Relaxed crystal structures

CsZn4AsP2 (P4/mmm), relaxed in r2SCAN:
{"group": "P4/mmm", "cell": {"a": 4.088, "c": 10.53}, "sites": [["Cs", "1a", 0, 0, 0], ["Zn", "4i", 0, 0.5, 0.3423], ["As", "1b", 0, 0, 0.5], ["P", "2h", 0.5, 0.5, 0.2226]]}

BaZn4SiP2 (P4/mmm), relaxed in r2SCAN:
{"group": "P4/mmm", "cell": {"a": 4.066, "c": 9.466}, "sites": [["Ba", "1a", 0, 0, 0], ["Zn", "4i", 0, 0.5, 0.3456], ["Si", "1b", 0, 0, 0.5], ["P", "2h", 0.5, 0.5, 0.1961]]}

BaMg4SiP2 (P4/mmm), relaxed in r2SCAN:
{"group": "P4/mmm", "cell": {"a": 4.318, "c": 9.904}, "sites": [["Ba", "1a", 0, 0, 0], ["Mg", "4i", 0, 0.5, 0.3397], ["Si", "1b", 0, 0, 0.5], ["P", "2h", 0.5, 0.5, 0.1921]]}

CsZn4SbP2 (P4/mmm), relaxed in r2SCAN:
{"group": "P4/mmm", "cell": {"a": 4.177, "c": 21.52}, "sites": [["Cs", "2g", 0, 0, 0.2336], ["Zn", "4i", 0, 0.5, 0.0707], ["Zn", "4i", 0, 0.5, 0.4286], ["P", "1a", 0, 0, 0], ["P", "1b", 0, 0, 0.5], ["P", "2h", 0.5, 0.5, 0.1273], ["Sb", "2h", 0.5, 0.5, 0.3542]]}

CsMg2Zn2P3 (P4/mmm), relaxed in r2SCAN:
{"group": "P4/mmm", "cell": {"a": 4.228, "c": 20.808}, "sites": [["Cs", "2g", 0, 0, 0.2422], ["Zn", "4i", 0, 0.5, 0.0727], ["Mg", "4i", 0, 0.5, 0.4207], ["P", "1a", 0, 0, 0], ["P", "1b", 0, 0, 0.5], ["P", "2h", 0.5, 0.5, 0.13], ["P", "2h", 0.5, 0.5, 0.3579]]}

BaSrZn4P4 (P4/mmm), relaxed in PBE0:
{"group": "P4/mmm", "cell": {"a": 3.981, "c": 13.133}, "sites": [["Ba", "1a", 0, 0, 0], ["Sr", "1d", 0.5, 0.5, 0.5], ["P", "2h", 0.5, 0.5, 0.1422], ["Zn", "4i", 0, 0.5, 0.2535], ["P", "2g", 0, 0, 0.3662]]}

CsMg2Zn2P3 (Pmmm), relaxed in r2SCAN:
{"group": "Pmmm", "cell": {"a": 4.089, "b": 4.318, "c": 10.503}, "sites": [["Cs", "1a", 0, 0, 0], ["Zn", "2r", 0, 0.5, 0.3452], ["Mg", "2s", 0.5, 0, 0.3482], ["P", "1c", 0, 0, 0.5], ["P", "2t", 0.5, 0.5, 0.2265]]}

CsMg2Zn2P3 (P-4m2), relaxed in r2SCAN:
{"group": "P-4m2", "cell": {"a": 4.193, "c": 10.515}, "sites": [["Cs", "1a", 0, 0, 0], ["Zn", "2g", 0, 0.5, 0.3407], ["Mg", "2g", 0, 0.5, 0.6463], ["P", "1d", 0, 0, 0.5], ["P", "2f", 0.5, 0.5, 0.2257]]}
